Relaxed structures: RuB

Films of RuB with (11-20) faces were cut to different thicknesses. Each has the bulk's composition, and bare surfaces. The in-plane lattice was held at the bulk's, and all atoms relaxed.

RuB (P-6m2), relaxed in optPBE-vdW (VASP):
{"group": "P-6m2", "cell": {"a": 2.88, "c": 2.868}, "sites": [["B", "1b", 0, 0, 0.5], ["Ru", "1e", "2/3", "1/3", 0]]}

The (11-20) surface of RuB (P-6m2), 5.7 Å film, relaxed in r2SCAN (our DFT code):
8
Lattice="4.9476 0 0 0 2.845 0 0 0 17.2598" pbc="T T F"
Ru 2.398 0 6.504
B 0.976 1.422 6.769
B 3.262 1.422 7.809
Ru 4.909 0 7.955
Ru 2.435 0 9.305
B 0.788 1.422 9.45
B 3.45 1.422 10.491
Ru 4.871 0 10.756

The (11-20) surface of RuB (P-6m2), 5.7 Å film, relaxed in PBEsol (our DFT code):
8
Lattice="4.9186 0 0 0 2.8396 0 0 0 17.2598" pbc="T T F"
Ru 2.393 0 6.513
B 0.974 1.42 6.778
B 3.235 1.42 7.823
Ru 4.876 0 7.956
Ru 2.416 0 9.304
B 0.775 1.42 9.437
B 3.433 1.42 10.482
Ru 4.852 0 10.747

The (11-20) surface of RuB (P-6m2), 5.7 Å film, relaxed in optPBE-vdW (VASP):
8
Lattice="4.9883 0 0 0 2.8676 0 0 0 17.2598" pbc="T T F"
Ru 2.421 0 6.477
B 0.988 1.434 6.75
B 3.283 1.434 7.804
Ru 4.947 0 7.944
Ru 2.453 0 9.316
B 0.789 1.434 9.456
B 3.482 1.434 10.51
Ru 4.915 0 10.783

The (11-20) surface of RuB (P-6m2), 7.1 Å film, relaxed in r2SCAN (our DFT code):
10
Lattice="4.9476 0 0 0 2.845 0 0 0 18.6797" pbc="T T F"
Ru 2.413 0 6.527
B 1.001 1.422 6.755
Ru 4.906 0 7.917
B 3.248 1.422 7.857
Ru 2.446 0 9.34
B 0.804 1.422 9.34
Ru 4.906 0 10.763
B 3.248 1.422 10.822
B 1.001 1.422 11.925
Ru 2.413 0 12.152

The (11-20) surface of RuB (P-6m2), 7.1 Å film, relaxed in PBEsol (our DFT code):
10
Lattice="4.9186 0 0 0 2.8396 0 0 0 18.6797" pbc="T T F"
Ru 2.407 0 6.54
B 0.998 1.42 6.772
Ru 4.874 0 7.926
B 3.225 1.42 7.87
Ru 2.429 0 9.34
B 0.796 1.42 9.34
Ru 4.874 0 10.754
B 3.225 1.42 10.81
B 0.998 1.42 11.908
Ru 2.407 0 12.14

The (11-20) surface of RuB (P-6m2), 7.1 Å film, relaxed in optPBE-vdW (VASP):
10
Lattice="4.9883 0 0 0 2.8676 0 0 0 18.6797" pbc="T T F"
Ru 2.435 0 6.498
B 1.007 1.434 6.724
B 3.275 1.434 7.846
Ru 4.946 0 7.902
Ru 2.467 0 9.34
B 0.811 1.434 9.34
Ru 4.946 0 10.778
B 3.275 1.434 10.834
B 1.007 1.434 11.956
Ru 2.435 0 12.182

The (11-20) surface of RuB (P-6m2), 8.5 Å film, relaxed in r2SCAN (our DFT code):
12
Lattice="4.9476 0 0 0 2.845 0 0 0 20.0996" pbc="T T F"
Ru 2.406 0 6.518
B 0.99 1.422 6.749
B 3.266 1.422 7.831
Ru 4.913 0 7.936
Ru 2.458 0 9.31
B 0.809 1.422 9.373
B 3.283 1.422 10.727
Ru 4.932 0 10.789
Ru 2.44 0 12.163
B 0.792 1.422 12.269
B 3.464 1.422 13.351
Ru 4.88 0 13.581

The (11-20) surface of RuB (P-6m2), 8.5 Å film, relaxed in PBEsol (our DFT code):
12
Lattice="4.9186 0 0 0 2.8396 0 0 0 20.0996" pbc="T T F"
Ru 2.401 0 6.534
B 0.987 1.42 6.77
B 3.241 1.42 7.848
Ru 4.883 0 7.948
Ru 2.441 0 9.316
B 0.803 1.42 9.374
B 3.262 1.42 10.726
Ru 4.901 0 10.783
Ru 2.423 0 12.151
B 0.782 1.42 12.252
B 3.447 1.42 13.33
Ru 4.86 0 13.565

The (11-20) surface of RuB (P-6m2), 8.5 Å film, relaxed in optPBE-vdW (VASP):
12
Lattice="4.9883 0 0 0 2.8676 0 0 0 20.0996" pbc="T T F"
Ru 2.43 0 6.48
B 1.002 1.434 6.719
B 3.289 1.434 7.813
Ru 4.952 0 7.914
Ru 2.477 0 9.307
B 0.815 1.434 9.365
B 3.309 1.434 10.735
Ru 4.971 0 10.793
Ru 2.458 0 12.185
B 0.794 1.434 12.287
B 3.496 1.434 13.381
Ru 4.924 0 13.619

The (11-20) surface of RuB (P-6m2), 9.9 Å film, relaxed in r2SCAN (our DFT code):
14
Lattice="4.9476 0 0 0 2.845 0 0 0 21.5196" pbc="T T F"
Ru 2.414 0 6.517
B 1 1.422 6.738
B 3.263 1.422 7.839
Ru 4.917 0 7.921
Ru 2.46 0 9.327
B 0.815 1.422 9.349
Ru 4.93 0 10.76
B 3.266 1.422 10.76
Ru 2.46 0 12.192
B 0.815 1.422 12.171
Ru 4.917 0 13.599
B 3.263 1.422 13.681
B 1 1.422 14.782
Ru 2.414 0 15.002

The (11-20) surface of RuB (P-6m2), 9.9 Å film, relaxed in PBEsol (our DFT code):
14
Lattice="4.9186 0 0 0 2.8396 0 0 0 21.5196" pbc="T T F"
Ru 2.408 0 6.539
B 0.997 1.42 6.763
Ru 4.886 0 7.937
B 3.239 1.42 7.861
Ru 2.444 0 9.337
B 0.807 1.42 9.354
Ru 4.899 0 10.76
B 3.248 1.42 10.76
Ru 2.444 0 12.183
B 0.807 1.42 12.165
Ru 4.886 0 13.583
B 3.239 1.42 13.659
B 0.997 1.42 14.757
Ru 2.408 0 14.98

The (11-20) surface of RuB (P-6m2), 9.9 Å film, relaxed in optPBE-vdW (VASP):
14
Lattice="4.9883 0 0 0 2.8676 0 0 0 21.5196" pbc="T T F"
Ru 2.437 0 6.474
B 1.009 1.434 6.7
B 3.287 1.434 7.814
Ru 4.956 0 7.893
Ru 2.48 0 9.316
B 0.82 1.434 9.335
Ru 4.97 0 10.76
B 3.295 1.434 10.76
Ru 2.48 0 12.203
B 0.82 1.434 12.184
Ru 4.956 0 13.626
B 3.287 1.434 13.705
B 1.009 1.434 14.82
Ru 2.437 0 15.046
